Relaxed surfaces of Sr8O7 (Cmme)

Miller indices refer to the conventional cell with roughly a = 10.3 Å, b = 10.4 Å, c = 20.9 Å. A slab's termination, or an adsorbate's site, needn't be the most stable one. Unless it was free, the lattice is the bulk crystal's, which may come from another functional.

A (001) slab with O beyond the crystal's formula (O106Sr120), relaxed in r2SCAN+rVV10:
226
Lattice="7.3228 0 0 0.0275 14.6455 0 0 0 51.8911" pbc="T T F"
Sr 0.12 0.089 7.452
Sr 3.642 0.061 7.748
Sr 0.077 3.615 7.738
Sr 3.62 3.622 7.675
Sr 0.072 7.398 7.724
Sr 3.613 7.388 7.734
Sr 0.072 10.941 7.742
Sr 3.614 10.91 7.663
O 1.86 1.843 7.845
O 5.509 1.873 7.852
O 1.852 5.507 7.894
O 1.841 9.16 7.877
O 5.506 9.156 7.902
O 1.88 12.816 7.859
Sr 5.479 1.874 10.295
O 0.012 3.682 10.31
O 3.683 3.682 10.308
Sr 1.847 5.509 10.327
O 3.679 7.321 10.321
O 7.333 7.321 10.317
Sr 5.505 9.142 10.33
O 3.673 10.973 10.315
O 7.334 10.973 10.323
Sr 1.877 12.777 10.297
O 3.692 14.644 10.313
Sr 1.891 1.89 10.353
Sr 5.507 5.506 10.411
Sr 1.846 9.15 10.368
Sr 5.453 12.743 10.428
Sr 3.656 0.009 12.905
O 1.846 1.845 12.94
Sr 0.015 3.653 12.91
Sr 3.672 3.668 12.926
O 1.844 5.496 12.943
O 5.505 5.497 12.916
Sr 0.019 7.329 12.917
Sr 3.672 7.328 12.921
O 1.847 9.152 12.934
O 5.507 9.153 12.947
Sr 0.026 10.985 12.917
Sr 3.668 10.969 12.935
O 5.509 12.806 12.929
Sr 0.006 0.007 13.009
O 5.494 1.84 12.95
O 1.859 12.808 12.954
O 0 0.001 15.509
O 3.664 0 15.495
Sr 1.844 1.841 15.495
Sr 5.489 1.84 15.496
O 0.006 3.664 15.491
O 3.672 3.669 15.49
Sr 1.84 5.494 15.486
Sr 5.506 5.495 15.48
O 3.677 7.322 15.491
O 7.336 7.322 15.486
Sr 1.845 9.151 15.489
Sr 5.511 9.153 15.488
O 3.683 10.983 15.492
O 7.341 10.988 15.494
Sr 1.862 12.81 15.499
Sr 5.508 12.809 15.49
O 1.837 1.834 18.043
Sr 3.674 3.672 18.046
Sr 7.332 7.318 18.043
O 1.848 9.153 18.04
Sr 3.687 10.986 18.047
Sr 7.346 14.642 18.049
O 5.495 1.834 18.072
Sr 7.325 3.668 18.055
O 1.841 5.494 18.068
O 5.504 5.494 18.054
Sr 3.681 7.318 18.053
O 5.51 9.153 18.069
Sr 7.338 10.989 18.056
O 1.856 12.814 18.073
O 5.515 12.814 18.058
Sr 3.694 14.642 18.058
Sr 1.835 1.832 20.542
Sr 1.848 9.153 20.541
Sr 5.496 1.832 20.644
O 3.676 3.671 20.611
O 7.322 3.671 20.643
Sr 1.841 5.493 20.644
Sr 5.503 5.493 20.601
O 3.684 7.315 20.643
O 7.33 7.316 20.609
Sr 5.51 9.153 20.644
O 3.689 10.991 20.611
O 7.335 10.992 20.644
Sr 1.855 12.815 20.645
Sr 5.516 12.815 20.603
O 3.697 14.638 20.645
O 7.343 14.639 20.613
Sr 3.716 3.71 23.125
Sr 7.289 7.275 23.125
Sr 3.73 11.032 23.125
Sr 7.302 14.598 23.126
O 5.503 5.493 23.249
O 5.509 9.153 23.25
O 5.496 1.832 23.251
Sr 7.318 3.672 23.293
O 1.841 5.493 23.252
Sr 3.687 7.313 23.293
Sr 7.332 10.995 23.294
O 1.855 12.815 23.253
O 5.516 12.815 23.25
Sr 3.7 14.635 23.294
Sr 5.502 5.492 25.816
Sr 5.516 12.815 25.817
O 3.661 0 25.946
Sr 5.495 1.831 25.947
O 0.007 3.662 25.946
Sr 1.841 5.492 25.944
O 3.675 7.323 25.946
Sr 5.509 9.153 25.947
O 0.021 10.984 25.946
Sr 1.855 12.814 25.944
Sr 1.834 1.831 26.075
Sr 1.848 9.153 26.075
Sr 3.65 0.01 28.597
O 1.834 1.831 28.641
O 5.495 1.831 28.638
Sr 0.018 3.651 28.597
O 1.841 5.492 28.641
Sr 3.664 7.333 28.598
O 1.848 9.153 28.642
O 5.509 9.153 28.639
Sr 0.032 10.973 28.598
O 1.855 12.814 28.641
Sr 0.048 0.047 28.765
Sr 3.62 3.614 28.766
Sr 0.061 7.37 28.766
Sr 3.634 10.935 28.766
O 3.653 0.007 31.246
Sr 5.495 1.831 31.246
O 0.015 3.653 31.247
Sr 1.841 5.492 31.248
O 3.667 7.33 31.248
Sr 5.509 9.152 31.247
O 0.028 10.975 31.248
Sr 1.855 12.813 31.247
O 0.007 0.006 31.278
Sr 1.834 1.831 31.288
O 3.661 3.655 31.28
O 0.021 7.33 31.282
Sr 1.847 9.152 31.29
O 3.674 10.975 31.281
Sr 5.516 12.813 31.349
Sr 5.503 5.492 31.35
Sr 0.005 0.004 33.843
Sr 3.656 0.004 33.833
O 1.836 1.832 33.834
O 5.494 1.831 33.818
Sr 0.012 3.656 33.835
Sr 3.663 3.659 33.844
O 1.84 5.492 33.822
Sr 0.018 7.327 33.848
Sr 3.67 7.327 33.839
O 1.847 9.152 33.837
O 5.509 9.152 33.823
Sr 0.025 10.977 33.837
Sr 3.676 10.974 33.845
O 1.856 12.812 33.819
O 5.514 12.811 33.848
O 5.503 5.492 33.851
O 0 -0.001 36.382
O 3.659 0 36.397
Sr 1.842 1.836 36.401
Sr 5.488 1.835 36.392
O 0.009 3.658 36.397
O 3.667 3.663 36.399
Sr 1.839 5.493 36.403
Sr 5.505 5.494 36.403
O 0.015 7.323 36.405
O 3.673 7.324 36.4
Sr 1.844 9.151 36.412
Sr 5.51 9.151 36.405
O 0.021 10.982 36.4
O 3.678 10.976 36.401
Sr 1.861 12.806 36.395
Sr 5.506 12.805 36.396
O 5.492 1.837 38.937
O 1.843 5.492 38.944
O 5.506 9.149 38.948
O 1.857 12.805 38.941
Sr 7.344 14.639 38.882
O 1.841 1.839 38.962
Sr 3.682 3.676 38.956
Sr 7.324 3.66 38.974
O 5.503 5.494 38.957
Sr 3.679 7.318 38.971
Sr 7.331 7.317 38.974
O 1.845 9.148 38.975
Sr 3.678 10.978 38.965
Sr 7.336 10.993 38.981
O 5.505 12.8 38.951
Sr 3.695 14.636 38.986
Sr 1.897 1.903 41.463
Sr 5.505 5.496 41.523
Sr 1.843 9.14 41.48
Sr 5.459 12.755 41.539
O 3.658 0.002 41.578
Sr 5.473 1.868 41.594
O 0.016 3.672 41.568
O 3.678 3.673 41.576
Sr 1.845 5.503 41.561
O 0.017 7.324 41.574
O 3.671 7.324 41.57
Sr 5.504 9.137 41.565
O 3.667 10.964 41.583
O 7.339 10.964 41.581
Sr 1.871 12.771 41.596
O 5.47 1.829 44.032
O 1.845 5.49 43.989
O 5.509 5.486 44.014
O 5.498 9.139 43.997
O 1.841 12.773 44.039
O 5.491 12.803 44.046
Sr 7.279 3.705 44.149
Sr 3.708 14.584 44.143
Sr 3.736 3.736 44.228
Sr 7.278 7.248 44.167
Sr 3.737 7.257 44.157
Sr 3.731 11.024 44.216
Sr 7.273 11.03 44.153
Sr 7.23 14.556 44.439
